Crystal record: Mg2CuAuF6 (Fm-3m)

This crystal was derived from MgHgF3 (Pm-3m; itself a randomly generated crystal) by replacing Hg by Au, then replacing 50% of the Au by Cu in an ordered pattern.

We optimised the atoms and lattice with plane-wave PBEsol in Quantum ESPRESSO, keeping the symmetry. For comparison we relaxed it with the machine-learned potential PET-MAD-S 1.6.

Computing times, on virtual CPUs of a shared Intel Xeon server
Method | k-points | One run
PBEsol (Quantum ESPRESSO) | 8×8×8 | 3 min on 2 CPUs
r2SCAN (VASP) | 8×8×8 | not given
PET-MAD-S 1.6 | n/a | under 1 s on 1 CPU
One run is the wall time to compute the 10-atom cell from scratch, at fixed geometry with those k-points, plus any analysis of its bands, orbitals and charges, which differs between methods.

A machine-learned potential finds that this structure, once disturbed, distorts and gains at least 72 meV per atom. The density of states is a broadened average over interpolated bands, and can be 20% or more from the value at the Fermi level itself.

Method | Formation energy (eV/atom) | Volume per atom (Å³) | Bulk modulus (GPa) | Density of states within 0.4 eV of E_F (states/eV per atom)
PBEsol | −2.147 | 11.85 | n/a | 1.19
PET-MAD-S 1.6 | −2.469 | 11.82 | 96 | n/a

It has no band gap in PBEsol, and the states at the Fermi level are mainly Cu d.

At 0 K, PET-MAD-S 1.6 finds it unstable, with imaginary vibration at the zone centre (down to 164i cm⁻¹).

The crystal is cubic (Fm-3m). Its primitive cell in POSCAR format:
Mg2CuAuF6
1.0
3.8982 0 3.8982
0 3.8982 3.8982
-3.8982 0 3.8982
F Mg Cu Au
6 2 1 1
Direct
0 0.5 0.5
0.5 0.5 0
0 0.5 0
0.5 0.5 0.5
0.5 0 0
0 0 0.5
0.25 0.5 0.75
0.75 0.5 0.25
0 0 0
0.5 0 0.5